Relaxed structures from a DFT study of CH3 adsorbed on Ru(0001), with a quarter layer of O in hcp hollows (2×2)

They can include metastable forms and reference structures, such as a clean host or a free molecule. Learned potentials proposed many of the starting structures, and made any amorphous part.

A slab (CH3O4Ru64), relaxed in r2SCAN+rVV10 with the first 32 atoms held:
72
Lattice="10.788 0 0 -5.394 9.3427 0 0 0 24" pbc="T T F"
Ru 0 1.557 5
Ru 2.697 1.557 5
Ru 5.394 1.557 5
Ru 8.091 1.557 5
Ru -1.349 3.893 5
Ru 1.349 3.893 5
Ru 4.045 3.893 5
Ru 6.743 3.893 5
Ru -2.697 6.229 5
Ru 0 6.229 5
Ru 2.697 6.229 5
Ru 5.394 6.229 5
Ru -4.045 8.564 5
Ru -1.349 8.564 5
Ru 1.349 8.564 5
Ru 4.045 8.564 5
Ru 1.349 0.779 7.126
Ru 4.045 0.779 7.126
Ru 6.743 0.779 7.126
Ru 9.44 0.779 7.126
Ru 0 3.114 7.126
Ru 2.697 3.114 7.126
Ru 5.394 3.114 7.126
Ru 8.091 3.114 7.126
Ru -1.349 5.45 7.126
Ru 1.349 5.45 7.126
Ru 4.045 5.45 7.126
Ru 6.743 5.45 7.126
Ru -2.697 7.786 7.126
Ru 0 7.786 7.126
Ru 2.697 7.786 7.126
Ru 5.394 7.786 7.126
Ru 5.392 1.55 9.218
Ru 0.009 1.555 9.22
Ru -2.689 6.227 9.218
Ru 2.706 6.226 9.213
Ru 2.693 1.53 9.268
Ru 8.091 1.527 9.267
Ru -1.32 3.904 9.261
Ru 1.327 3.91 9.26
Ru 4.072 3.905 9.272
Ru 6.714 3.902 9.264
Ru 0.009 6.201 9.262
Ru 5.396 6.201 9.275
Ru -4.013 8.576 9.258
Ru -1.377 8.569 9.263
Ru 1.379 8.573 9.271
Ru 4.02 8.576 9.271
Ru 3.993 0.748 11.344
Ru 9.345 0.744 11.349
Ru 2.692 3.11 11.262
Ru 8.089 3.114 11.258
Ru -0.002 3.218 11.346
Ru -1.254 5.394 11.347
Ru 6.666 5.383 11.349
Ru -0.011 7.785 11.26
Ru 5.407 7.793 11.302
Ru 1.429 0.741 11.409
Ru 6.822 0.726 11.362
Ru 5.388 3.202 11.363
Ru 1.276 5.409 11.355
Ru 4.125 5.403 11.36
Ru -2.699 7.868 11.423
Ru 2.696 7.87 11.36
O -0.069 1.622 12.487
O 5.405 1.556 12.5
O -2.668 6.122 12.49
O 2.702 6.225 12.497
C -4.107 8.497 13.116
H 5.691 7.954 13.272
H 1.17 0.112 13.637
H -3.378 7.913 13.688

A slab (CH3O4Ru64), relaxed in rev-vdW-DF2 with the first 32 atoms held:
72
Lattice="10.8452 0 0 -5.4226 9.3922 0 0 0 24.1272" pbc="T T F"
Ru 0 1.565 5.027
Ru 2.711 1.565 5.027
Ru 5.423 1.565 5.027
Ru 8.134 1.565 5.027
Ru -1.356 3.914 5.027
Ru 1.356 3.914 5.027
Ru 4.066 3.914 5.027
Ru 6.779 3.914 5.027
Ru -2.711 6.262 5.027
Ru 0 6.262 5.027
Ru 2.711 6.262 5.027
Ru 5.423 6.262 5.027
Ru -4.066 8.609 5.027
Ru -1.356 8.609 5.027
Ru 1.356 8.609 5.027
Ru 4.066 8.609 5.027
Ru 1.356 0.783 7.164
Ru 4.066 0.783 7.164
Ru 6.779 0.783 7.164
Ru 9.49 0.783 7.164
Ru 0 3.131 7.164
Ru 2.711 3.131 7.164
Ru 5.423 3.131 7.164
Ru 8.134 3.131 7.164
Ru -1.356 5.479 7.164
Ru 1.356 5.479 7.164
Ru 4.066 5.479 7.164
Ru 6.779 5.479 7.164
Ru -2.711 7.827 7.164
Ru 0 7.827 7.164
Ru 2.711 7.827 7.164
Ru 5.423 7.827 7.164
Ru 2.706 1.541 9.315
Ru 8.133 1.537 9.314
Ru 0.008 1.562 9.271
Ru 5.42 1.558 9.268
Ru -1.329 3.924 9.308
Ru 1.336 3.929 9.307
Ru 4.091 3.924 9.319
Ru 6.752 3.923 9.311
Ru 0.008 6.237 9.309
Ru 5.424 6.235 9.323
Ru -2.704 6.26 9.27
Ru 2.72 6.26 9.264
Ru -4.036 8.62 9.305
Ru -1.381 8.614 9.31
Ru 1.383 8.618 9.319
Ru 4.042 8.621 9.319
Ru 2.706 3.126 11.325
Ru 8.132 3.13 11.32
Ru -0.011 7.827 11.323
Ru 6.855 0.731 11.421
Ru 9.396 0.75 11.409
Ru 4.014 0.753 11.405
Ru -0.003 3.233 11.406
Ru 5.415 3.215 11.422
Ru -1.262 5.423 11.406
Ru 1.284 5.439 11.415
Ru 4.144 5.432 11.419
Ru 6.703 5.412 11.408
Ru 5.435 7.834 11.364
Ru 2.709 7.909 11.419
Ru 1.435 0.745 11.465
Ru -2.713 7.908 11.48
O -0.069 1.63 12.552
O 5.433 1.563 12.567
O -2.682 6.154 12.556
O 2.716 6.258 12.564
C -4.131 8.537 13.176
H 5.715 7.993 13.34
H 1.177 0.111 13.701
H -3.4 7.948 13.754

A slab (CH3O4Ru64), relaxed in vdW-DF2 with the first 32 atoms held:
72
Lattice="11.1785 0 0 -5.5893 9.6809 0 0 0 24.8688" pbc="T T F"
Ru 0 1.613 5.181
Ru 2.795 1.613 5.181
Ru 5.589 1.613 5.181
Ru 8.384 1.613 5.181
Ru -1.398 4.034 5.181
Ru 1.398 4.034 5.181
Ru 4.191 4.034 5.181
Ru 6.987 4.034 5.181
Ru -2.795 6.455 5.181
Ru 0 6.455 5.181
Ru 2.795 6.455 5.181
Ru 5.589 6.455 5.181
Ru -4.191 8.874 5.181
Ru -1.398 8.874 5.181
Ru 1.398 8.874 5.181
Ru 4.191 8.874 5.181
Ru 1.398 0.807 7.384
Ru 4.191 0.807 7.384
Ru 6.987 0.807 7.384
Ru 9.782 0.807 7.384
Ru 0 3.227 7.384
Ru 2.795 3.227 7.384
Ru 5.589 3.227 7.384
Ru 8.384 3.227 7.384
Ru -1.398 5.647 7.384
Ru 1.398 5.647 7.384
Ru 4.191 5.647 7.384
Ru 6.987 5.647 7.384
Ru -2.795 8.068 7.384
Ru 0 8.068 7.384
Ru 2.795 8.068 7.384
Ru 5.589 8.068 7.384
Ru 0.005 1.611 9.549
Ru 5.586 1.611 9.545
Ru -2.788 6.458 9.543
Ru 2.8 6.453 9.542
Ru 2.808 1.581 9.598
Ru 8.389 1.575 9.607
Ru -1.363 4.037 9.598
Ru 4.224 4.048 9.606
Ru 6.954 4.042 9.597
Ru 1.368 4.055 9.595
Ru 0.006 6.427 9.601
Ru 5.594 6.425 9.614
Ru -4.136 8.868 9.616
Ru -1.424 8.878 9.579
Ru 1.428 8.882 9.612
Ru 4.16 8.885 9.615
Ru 1.478 0.812 11.75
Ru 2.79 3.234 11.658
Ru 8.379 3.223 11.66
Ru -0.04 8.071 11.665
Ru 5.6 8.073 11.696
Ru 7.07 0.747 11.772
Ru 4.098 0.757 11.763
Ru 9.673 0.758 11.772
Ru 5.577 3.325 11.779
Ru -0.008 3.35 11.768
Ru -1.299 5.586 11.757
Ru 1.308 5.603 11.771
Ru 4.283 5.592 11.771
Ru 6.901 5.566 11.758
Ru 2.782 8.166 11.782
Ru -2.859 8.191 11.942
O -0.033 1.644 12.888
O 5.587 1.599 12.899
O -2.761 6.308 12.911
O 2.798 6.451 12.904
H 6.009 8.204 13.825
C -4.117 8.579 13.791
H -4.126 9.59 14.195
H -3.547 7.915 14.439

A slab (CH3O4Ru64), relaxed in RPBE with the first 32 atoms held:
72
Lattice="10.939 0 0 -5.4695 9.4735 0 0 0 24.336" pbc="T T F"
Ru 0 1.579 5.07
Ru 2.735 1.579 5.07
Ru 5.47 1.579 5.07
Ru 8.204 1.579 5.07
Ru -1.368 3.947 5.07
Ru 1.368 3.947 5.07
Ru 4.102 3.947 5.07
Ru 6.837 3.947 5.07
Ru -2.735 6.316 5.07
Ru 0 6.316 5.07
Ru 2.735 6.316 5.07
Ru 5.469 6.316 5.07
Ru -4.102 8.684 5.07
Ru -1.368 8.684 5.07
Ru 1.368 8.684 5.07
Ru 4.102 8.684 5.07
Ru 1.368 0.79 7.226
Ru 4.102 0.79 7.226
Ru 6.837 0.79 7.226
Ru 9.572 0.79 7.226
Ru 0 3.158 7.226
Ru 2.735 3.158 7.226
Ru 5.469 3.158 7.226
Ru 8.204 3.158 7.226
Ru -1.368 5.526 7.226
Ru 1.368 5.526 7.226
Ru 4.102 5.526 7.226
Ru 6.837 5.526 7.226
Ru -2.735 7.895 7.226
Ru 0 7.895 7.226
Ru 2.735 7.895 7.226
Ru 5.47 7.895 7.226
Ru 0.008 1.576 9.347
Ru 5.467 1.572 9.344
Ru -2.728 6.315 9.345
Ru 2.743 6.314 9.339
Ru 8.204 1.547 9.396
Ru 2.73 1.552 9.398
Ru -1.338 3.959 9.389
Ru 1.345 3.965 9.389
Ru 4.129 3.96 9.401
Ru 6.807 3.958 9.393
Ru 0.008 6.288 9.391
Ru 5.471 6.288 9.407
Ru -4.068 8.695 9.392
Ru -1.396 8.69 9.392
Ru 1.398 8.694 9.401
Ru 4.076 8.696 9.404
Ru 2.729 3.154 11.415
Ru 8.201 3.157 11.41
Ru -0.012 7.895 11.414
Ru 6.914 0.737 11.518
Ru 4.048 0.76 11.501
Ru 9.475 0.756 11.506
Ru 5.462 3.244 11.519
Ru -0.004 3.264 11.502
Ru -1.273 5.469 11.502
Ru 1.294 5.486 11.511
Ru 4.181 5.479 11.517
Ru 6.76 5.458 11.506
Ru 5.486 7.904 11.459
Ru 2.732 7.979 11.518
Ru 1.447 0.751 11.564
Ru -2.743 7.979 11.587
O 5.479 1.577 12.675
O -0.073 1.65 12.658
O -2.702 6.199 12.663
O 2.737 6.311 12.672
C -4.155 8.609 13.324
H 5.792 8.072 13.485
H 1.207 0.106 13.834
H -3.421 8.024 13.899

A slab (O4Ru64), relaxed in RPBE with the first 32 atoms held:
68
Lattice="10.939 0 0 -5.4695 9.4735 0 0 0 24.336" pbc="T T F"
Ru 0 1.579 5.07
Ru 2.735 1.579 5.07
Ru 5.47 1.579 5.07
Ru 8.204 1.579 5.07
Ru -1.368 3.947 5.07
Ru 1.368 3.947 5.07
Ru 4.102 3.947 5.07
Ru 6.837 3.947 5.07
Ru -2.735 6.316 5.07
Ru 0 6.316 5.07
Ru 2.735 6.316 5.07
Ru 5.469 6.316 5.07
Ru -4.102 8.684 5.07
Ru -1.368 8.684 5.07
Ru 1.368 8.684 5.07
Ru 4.102 8.684 5.07
Ru 1.368 0.79 7.226
Ru 4.102 0.79 7.226
Ru 6.837 0.79 7.226
Ru 9.572 0.79 7.226
Ru 0 3.158 7.226
Ru 2.735 3.158 7.226
Ru 5.469 3.158 7.226
Ru 8.204 3.158 7.226
Ru -1.368 5.526 7.226
Ru 1.368 5.526 7.226
Ru 4.102 5.526 7.226
Ru 6.837 5.526 7.226
Ru -2.735 7.895 7.226
Ru 0 7.895 7.226
Ru 2.735 7.895 7.226
Ru 5.47 7.895 7.226
Ru 0.006 1.575 9.342
Ru 5.476 1.575 9.342
Ru -2.729 6.312 9.342
Ru 2.741 6.312 9.342
Ru 2.739 1.548 9.403
Ru 8.209 1.548 9.403
Ru -1.338 3.958 9.402
Ru 1.34 3.963 9.399
Ru 4.131 3.959 9.403
Ru 6.81 3.963 9.399
Ru 0.004 6.285 9.402
Ru 5.474 6.285 9.402
Ru -4.073 8.696 9.402
Ru -1.395 8.7 9.399
Ru 1.396 8.696 9.403
Ru 4.075 8.7 9.399
Ru 2.733 3.159 11.421
Ru 8.203 3.159 11.42
Ru -0.001 7.895 11.42
Ru 5.468 7.895 11.421
Ru 1.452 0.741 11.521
Ru 4.025 0.746 11.52
Ru 6.921 0.741 11.521
Ru 9.495 0.746 11.52
Ru -0.001 3.246 11.52
Ru 5.468 3.245 11.52
Ru -1.283 5.478 11.521
Ru 1.291 5.483 11.52
Ru 4.186 5.477 11.521
Ru 6.761 5.483 11.52
Ru -2.736 7.983 11.52
Ru 2.734 7.983 11.52
O 0.007 1.575 12.667
O 5.476 1.575 12.667
O -2.728 6.312 12.667
O 2.741 6.312 12.667
